Relaxed crystal structures

MgB2C2 (Pnnm), relaxed in r2SCAN+rVV10:
{"group": "Pnnm", "cell": {"a": 7.163, "b": 4.611, "c": 2.765}, "sites": [["Mg", "2a", 0, 0, 0], ["B", "4g", 0.2291, 0.3852, 0], ["C", "4g", 0.2801, 0.7163, 0]]}

MgBeB4C4 (Cm), relaxed in r2SCAN+rVV10:
{"group": "Cm", "cell": {"a": 13.666, "b": 2.741, "c": 4.625, "beta": 97.32}, "sites": [["Mg", "2a", 0, 0, 0], ["Be", "2a", 0.7303, 0, 0.5707], ["B", "2a", 0.1279, 0, 0.6696], ["B", "2a", 0.6502, 0, 0.1729], ["B", "2a", 0.8784, 0, 0.3227], ["B", "2a", 0.3634, 0, 0.8196], ["C", "2a", 0.1506, 0, 0.347], ["C", "2a", 0.6291, 0, 0.8351], ["C", "2a", 0.8588, 0, 0.65], ["C", "2a", 0.3894, 0, 0.1603]]}

MgBeB4C4 (Cm), relaxed in r2SCANh:
{"group": "Cm", "cell": {"a": 13.747, "b": 2.737, "c": 4.616, "beta": 97.11}, "sites": [["Mg", "2a", 0, 0, 0], ["Be", "2a", 0.7308, 0, 0.5715], ["B", "2a", 0.1285, 0, 0.6715], ["B", "2a", 0.6503, 0, 0.1747], ["B", "2a", 0.8788, 0, 0.323], ["B", "2a", 0.3638, 0, 0.8201], ["C", "2a", 0.1512, 0, 0.3489], ["C", "2a", 0.6294, 0, 0.837], ["C", "2a", 0.8585, 0, 0.6501], ["C", "2a", 0.3903, 0, 0.1604]]}
